Relaxed structures from a DFT study of interstitial H near the interface of amorphous HfO2 on amorphous In3GaZn2O8

They can include metastable forms and reference structures, such as a clean host or a free molecule. Learned potentials proposed many of the starting structures, and made any amorphous part.

A periodic cell (Ga10HHf40In30O160Zn20, charge +1), relaxed in HSE06:
261
Lattice="11 0 0 0 11 0 0 0 26.6804" pbc="T T T"
O 4.344 5.79 0.33
In 1.716 9.251 0.269
O 5.047 0.037 0.532
O 3.476 8.296 0.72
Ga 0.831 4.084 0.756
In 9.646 1.83 0.947
O 10.507 5.403 0.921
Zn 5.044 1.897 1.095
O 0.407 7.793 1.127
O 7.024 5.322 1.426
Zn 6.899 7.406 1.42
O 7.422 9.673 1.468
O 8.854 7.364 1.578
In 9.602 9.408 1.783
In 1.891 0.955 1.922
O 0.591 2.6 1.915
O 0.686 10.227 1.897
O 1.937 5.077 1.968
In 4.845 9.529 1.958
In 3.648 6.54 2.102
Zn 7.197 0.428 2.262
In 8.888 5.282 2.342
O 3.546 2.169 2.428
Zn 5.906 4.147 2.412
Ga 0.723 6.463 2.408
O 9.22 0.424 2.47
O 6.426 2.298 2.492
O 9.166 3.226 2.777
O 5.37 7.638 2.762
O 3.099 10.42 2.914
Zn 3.001 3.832 3.269
O 2.106 7.366 3.277
O 4.59 5.048 3.442
O 5.754 10.721 3.549
O 10.487 5.961 3.666
In 1.514 9.262 3.68
Zn 4.195 0.862 3.825
Zn 7.744 2.454 3.93
O 10.234 9.106 3.878
In 10.97 3.373 4.014
O 7.89 5.646 4.24
O 0.623 1.301 4.307
In 9.917 0.127 4.494
In 5.733 6.591 4.655
In 9.205 7.4 4.65
O 1.821 3.992 4.758
O 7.98 0.682 4.914
O 7.246 8.102 4.901
In 6.598 9.945 5.32
O 3.413 1.319 5.481
O 7.024 3.119 5.638
O 9.755 3.622 5.679
O 3.79 6.906 5.683
O 1.807 9.326 5.737
Ga 8.066 4.665 5.839
In 1.474 1.118 6.237
In 2.555 5.263 6.213
O 6.289 5.521 6.343
O 4.7 9.705 6.32
O 10.59 0.03 6.519
O 9.873 7.909 6.539
Ga 3.302 8.472 6.502
Zn 5.476 3.628 6.845
Ga 4.205 0.404 6.863
In 7.611 1.46 6.857
Zn 0.266 9.174 6.953
O 7.379 10.408 7.223
O 5.539 1.576 7.336
O 8.78 5.297 7.449
O 3.791 4.248 7.48
O 0.976 5.488 7.486
In 10.516 3.959 7.691
O 2.708 0.3 7.913
O 0.769 2.227 7.91
Ga 9.139 7.024 7.925
O 8.923 2.244 8.188
Zn 6.349 6.051 8.162
O 2.764 8.12 8.236
In 10.254 0.576 8.557
O 7.529 7.54 8.733
O 6.296 4.095 8.803
O 0.406 9.76 8.858
Zn 1.441 6.715 8.957
In 7 9.603 9.073
Zn 5.351 1.312 9.262
Zn 2.099 1.924 9.311
O 10.388 7.018 9.284
In 4.271 4.475 9.518
In 2.545 9.775 9.521
O 5.037 10.398 9.59
O 8.96 10.105 9.741
In 7.948 3.389 9.84
O 9.987 4.232 9.796
O 5.244 6.434 9.819
O 3.949 2.456 9.863
O 7.02 1.454 10.199
O 2.632 5.669 10.227
Ga 10.46 8.797 10.257
O 10.435 1.219 10.508
O 2.287 0.452 10.727
O 1.296 8.062 10.708
Ga 9.777 5.904 10.774
In 6.969 7.03 10.991
O 1.631 3.003 11.146
In 3.748 7.179 11.125
O 7.983 5.26 11.185
O 6.64 9.048 11.166
In 8.592 0.598 11.293
O 9.132 7.665 11.31
H 6.082 1.343 11.462
O 3.546 9.151 11.51
Ga 5.152 10.077 11.53
In 10.619 3.045 11.606
Zn 0.736 0.37 11.833
In 3.453 1.978 11.879
O 8.578 2.727 11.865
O 4.023 4.09 12.094
In 2.009 4.819 12.095
O 10.746 9.696 12.062
O 5.445 0.958 12.153
O 10.861 5.258 12.162
O 5.38 6.764 12.543
In 1.296 8.338 12.782
Zn 8.049 4.231 12.952
O 8.04 10.716 13.046
O 2.584 6.613 13.149
In 9.089 8.794 13.079
O 10.86 1.492 13.163
Ga 4.953 5.108 13.276
O 2.669 1.054 13.557
O 5.205 9.94 13.592
O 6.369 4.098 13.79
O 1.222 3.942 13.928
O 10.679 7.512 13.856
Zn 5.85 8.096 13.955
O 7.704 7.763 14.109
Hf 6.423 0.418 14.315
Zn 3.375 10.397 14.341
O 9.196 4.638 14.439
Hf 10.976 5.604 14.379
O 2.244 8.793 14.621
Zn 9.827 0.741 14.735
Hf 1.211 2.048 14.694
O 4.324 5.33 15.014
O 5.248 1.927 15.1
Hf 3.137 7.03 15.342
O 8.126 0.417 15.446
O 0.535 10.982 15.404
Zn 8.296 6.74 15.578
O 4.896 8.029 15.649
O 10.459 2.468 15.652
Hf 5.841 3.918 15.779
O 1.492 5.935 15.806
O 2.486 2.399 16.232
O 5.87 10.754 16.174
O 10.023 5.979 16.262
O 3.14 10.736 16.291
O 7.509 2.81 16.373
Hf 9.272 3.89 16.448
O 6.976 5.457 16.392
Hf 1.391 9.758 16.704
Hf 4.355 1.232 16.859
O 7.659 7.947 17.078
O 2.488 7.854 17.236
Hf 5.829 8.931 17.213
O 4.689 3.402 17.34
Hf 7.824 0.948 17.366
O 10.815 8.316 17.391
O 0.158 4.133 17.596
Hf 0.664 6.439 17.645
O 9.502 10.711 17.699
Hf 2.035 3.337 17.919
O 8.655 4.675 18.223
O 5.963 1.283 18.322
O 9.271 2.109 18.255
Hf 7.106 6.036 18.363
O 5.32 7.395 18.427
Hf 9.062 8.83 18.359
O 4.521 9.906 18.529
O 7.241 10.045 18.519
O 1.316 10.697 18.489
O 3.384 1.904 18.681
O 2.202 5.206 18.705
O 0.92 2.16 19.132
Hf 10.515 0.59 19.253
O 5.999 4.824 19.332
Hf 10.082 3.708 19.446
Hf 3.654 8.168 19.426
Hf 5.263 3.012 19.458
O 10.712 5.906 19.505
O 8.367 7.21 19.508
O 1.544 7.75 19.755
O 10.043 9.508 20.01
Hf 5.911 10.709 20.038
Hf 2.522 0.701 20.105
O 6.852 2.457 20.511
Hf 1.556 5.808 20.639
O 4.538 1.051 20.73
O 9.857 1.971 20.712
O 8.737 4.524 20.734
O 3.654 6.569 20.663
O 2.74 9.741 20.758
O 5.085 9.037 20.911
O 0.662 0.21 21.014
O 0.512 4.021 21.035
O 4.324 3.702 21.159
Hf 9.324 6.364 21.15
Hf 0.731 9.097 21.203
O 7.341 10.646 21.381
O 2.323 1.95 21.724
O 0.133 7.004 21.881
Hf 7.508 3.507 22.001
Hf 0.342 2.173 22.09
O 8.063 7.624 22.107
Hf 4.411 5.505 22.244
O 6.429 5.224 22.395
O 2.276 5.656 22.538
Hf 3.918 9.158 22.614
Hf 4.174 2.167 22.666
Hf 8.231 9.537 22.669
O 1.982 8.58 22.832
O 10.245 9.418 22.802
O 4.221 0.055 23.127
O 8.875 5.377 23.08
O 6.213 2.375 23.259
O 8.91 2.634 23.283
O 4.812 7.389 23.277
O 4.05 4.061 23.644
O 0.611 0.698 23.724
O 0.442 3.272 23.822
Hf 7.281 6.6 23.805
Hf 1.363 6.882 23.827
O 7.299 8.66 24.267
O 8.632 10.926 24.251
O 3.223 1.843 24.571
Hf 9.728 4.23 24.556
Hf 7.551 1.714 24.675
Hf 10.529 10.266 24.692
O 3.764 9.219 24.85
O 6.148 0.209 24.945
O 10.948 5.928 24.913
O 5.769 5.821 25.003
O 2.822 6.32 25.047
O 0.601 8.522 25.246
Hf 4.139 0.134 25.27
Hf 1.182 1.92 25.263
O 8.048 3.518 25.488
O 8.431 6.256 25.486
Hf 3.851 4.355 25.61
Hf 4.503 7.406 25.591
Hf 7.307 9.904 26.071
O 10.86 0.59 26.195
O 10.602 3.138 26.207
O 9.31 9.164 26.22
O 2.169 3.525 26.29
Zn 6.769 4.7 26.301
O 5.271 3.212 26.411
Hf 10.039 7.123 26.364
O 2.384 0.303 26.507
O 7.96 0.973 26.632
O 6.051 8.319 26.553

A periodic cell (Ga10HHf40In30O160Zn20, charge -1), relaxed in HSE06:
261
Lattice="11 0 0 0 11 0 0 0 26.6804" pbc="T T T"
O 4.348 5.772 0.321
In 1.721 9.242 0.258
O 5.034 0.03 0.536
Ga 0.844 4.071 0.748
O 3.477 8.285 0.727
O 10.526 5.397 0.919
In 9.648 1.819 0.954
Zn 5.074 1.891 1.095
O 0.409 7.792 1.119
O 7.04 5.314 1.435
Zn 6.92 7.405 1.411
O 7.439 9.657 1.466
O 8.872 7.359 1.579
In 9.633 9.4 1.798
In 1.92 0.938 1.94
O 0.62 2.589 1.917
O 0.726 10.209 1.914
O 1.952 5.061 1.965
In 4.859 9.523 1.958
In 3.673 6.524 2.094
Zn 7.229 0.414 2.262
In 8.916 5.278 2.345
O 3.574 2.158 2.433
Ga 0.749 6.464 2.393
O 9.251 0.411 2.491
O 6.454 2.288 2.511
Zn 5.955 4.135 2.455
O 9.191 3.214 2.767
O 5.39 7.632 2.754
O 3.132 10.412 2.948
Zn 3.038 3.823 3.274
O 2.137 7.355 3.265
O 4.616 5.046 3.442
O 5.797 10.713 3.546
O 10.523 5.975 3.657
In 1.562 9.245 3.726
Zn 4.242 0.856 3.842
O 10.285 9.113 3.893
Zn 7.794 2.416 3.957
In 0.023 3.367 3.995
O 7.936 5.653 4.22
O 0.683 1.3 4.324
In 9.973 0.126 4.549
In 5.779 6.613 4.639
In 9.26 7.401 4.673
O 1.871 3.994 4.772
O 7.3 8.12 4.867
O 8.042 0.687 4.963
In 6.655 9.959 5.328
O 3.509 1.346 5.5
O 9.844 3.691 5.645
O 7.113 3.101 5.658
O 3.859 6.919 5.715
Ga 8.133 4.667 5.822
O 1.876 9.234 5.779
In 2.623 5.274 6.222
In 1.563 1.199 6.269
O 6.348 5.519 6.282
O 4.761 9.72 6.337
O 9.948 7.96 6.535
O 10.705 0.052 6.559
Ga 3.389 8.467 6.587
Zn 5.549 3.607 6.811
Ga 4.291 0.428 6.913
In 7.643 1.454 6.982
Zn 0.356 9.196 7.01
O 7.449 10.391 7.207
O 5.584 1.6 7.424
O 3.867 4.233 7.449
O 8.863 5.371 7.393
O 1.077 5.516 7.531
In 10.587 3.996 7.684
O 2.751 0.299 7.87
O 0.891 2.298 7.94
Ga 9.208 7.088 7.93
O 9.114 2.32 8.079
Zn 6.474 6.116 8.067
O 2.902 8.112 8.358
In 10.351 0.598 8.602
O 6.447 4.12 8.668
O 7.604 7.612 8.703
O 0.536 9.757 8.912
Zn 1.482 6.682 9.059
In 7.063 9.714 9.1
O 10.449 7.044 9.285
Zn 2.111 2.091 9.449
In 4.444 4.494 9.449
Zn 5.419 1.374 9.471
In 2.669 9.907 9.506
O 5.318 6.533 9.62
O 5.021 10.438 9.571
O 7.302 1.275 9.737
O 9.075 10.082 9.73
In 8.04 3.392 9.756
O 10.045 4.27 9.782
O 4.004 2.535 9.97
O 2.797 5.566 10.34
Ga 10.533 8.811 10.293
O 10.46 1.237 10.541
O 2.303 0.522 10.733
Ga 9.831 5.938 10.788
In 3.784 7.304 10.814
O 1.349 7.892 10.795
In 6.994 7.063 10.933
H 5.707 4.332 11.093
O 6.628 9.068 11.125
O 1.627 3.025 11.204
O 8.04 5.316 11.152
In 8.567 0.626 11.266
O 9.169 7.701 11.294
O 3.558 9.182 11.488
In 10.621 3.067 11.646
Ga 5.166 10.135 11.56
O 8.521 2.75 11.762
Zn 0.784 0.384 11.921
In 3.516 1.887 12.011
O 10.82 9.675 12.072
O 5.407 0.884 12.229
In 2.056 4.789 12.235
O 10.868 5.262 12.182
O 5.226 6.681 12.391
Ga 5.253 4.793 12.561
O 3.773 3.799 12.817
Zn 8.146 4.269 12.92
In 1.261 8.284 12.865
O 8.034 10.698 12.996
In 9.047 8.794 13.074
O 10.742 1.493 13.175
O 2.198 6.474 13.506
O 2.471 0.89 13.555
O 5.18 9.819 13.638
O 6.453 4.199 13.76
O 10.569 7.558 13.936
Zn 5.734 7.908 13.91
O 1.058 3.876 13.996
O 7.617 7.656 13.979
Hf 6.322 0.389 14.22
O 9.228 4.653 14.439
Hf 0.023 5.645 14.436
Zn 3.353 10.321 14.369
Zn 9.72 0.716 14.721
Hf 1.109 2.004 14.728
O 2.175 8.778 14.724
O 5.181 1.933 15.038
O 4.299 5.352 15.286
O 8.027 0.334 15.398
Hf 3.102 6.896 15.43
O 0.423 10.951 15.431
Zn 8.255 6.712 15.496
O 4.83 8.03 15.632
O 10.351 2.403 15.708
Hf 5.7 3.982 15.655
O 1.45 5.834 15.983
O 2.428 2.419 16.225
O 5.788 10.777 16.179
O 7.465 2.756 16.346
O 9.97 5.988 16.303
O 3.069 10.769 16.312
Hf 9.171 3.884 16.427
O 7.012 5.376 16.358
Hf 1.347 9.734 16.659
Hf 4.332 1.26 16.819
O 7.6 7.924 17.021
Hf 5.765 8.921 17.17
Hf 7.747 0.935 17.307
O 4.738 3.341 17.335
O 2.479 7.825 17.351
O 10.77 8.306 17.399
O 0.053 4.087 17.636
Hf 0.57 6.428 17.711
O 9.429 10.677 17.679
Hf 1.929 3.316 17.915
O 5.916 1.24 18.339
O 9.18 2.041 18.313
O 8.576 4.615 18.253
Hf 7.041 5.998 18.314
Hf 8.986 8.803 18.322
O 5.266 7.365 18.39
O 4.457 9.858 18.535
O 7.175 9.989 18.509
O 1.254 10.659 18.489
O 3.322 1.919 18.677
O 2.131 5.148 18.762
O 0.847 2.11 19.138
Hf 10.439 0.537 19.243
O 5.94 4.821 19.345
Hf 3.556 8.114 19.33
Hf 5.218 2.992 19.419
Hf 9.992 3.643 19.451
O 10.634 5.852 19.546
O 8.306 7.166 19.475
O 1.435 7.688 19.76
O 9.971 9.463 20.005
Hf 5.866 10.668 20.016
Hf 2.47 0.656 20.055
O 6.79 2.447 20.522
O 4.486 1.014 20.713
O 9.802 1.911 20.743
Hf 1.489 5.756 20.66
O 3.583 6.564 20.659
O 2.692 9.682 20.722
O 8.695 4.489 20.776
O 5.066 9.018 20.923
O 0.621 0.164 21.008
O 4.278 3.676 21.148
O 0.46 3.966 21.052
Hf 9.262 6.342 21.131
Hf 0.678 9.06 21.183
O 7.306 10.642 21.371
O 2.287 1.901 21.705
O 0.069 6.964 21.909
Hf 7.442 3.48 22.006
Hf 0.312 2.127 22.07
O 8.013 7.618 22.097
Hf 4.374 5.48 22.201
O 6.39 5.215 22.394
Hf 4.133 2.13 22.63
O 2.242 5.622 22.552
Hf 3.884 9.127 22.566
Hf 8.189 9.533 22.656
O 1.938 8.553 22.817
O 10.202 9.402 22.805
O 4.2 0.018 23.118
O 8.837 5.377 23.108
O 6.167 2.35 23.282
O 8.854 2.622 23.3
O 4.766 7.367 23.282
O 4.025 4.044 23.627
O 0.596 0.664 23.73
O 0.402 3.229 23.819
Hf 7.255 6.591 23.802
Hf 1.337 6.864 23.821
O 7.27 8.652 24.266
O 8.601 10.917 24.261
O 3.195 1.813 24.548
Hf 9.708 4.203 24.546
Hf 7.516 1.712 24.693
Hf 10.501 10.245 24.685
O 10.923 5.906 24.912
O 3.72 9.202 24.86
O 6.129 0.19 24.954
O 5.752 5.803 25.001
O 2.798 6.308 25.06
O 0.581 8.505 25.244
Hf 4.122 0.114 25.255
Hf 1.166 1.897 25.258
O 8.044 3.509 25.517
O 8.398 6.28 25.506
Hf 3.855 4.34 25.588
Hf 4.481 7.397 25.578
Hf 7.301 9.889 26.07
O 10.843 0.57 26.198
O 10.601 3.125 26.217
O 9.302 9.154 26.221
O 2.17 3.51 26.27
Zn 6.762 4.706 26.31
O 5.276 3.185 26.384
Hf 10.03 7.114 26.359
O 2.378 0.298 26.511
O 6.037 8.31 26.557
O 7.944 0.963 26.652
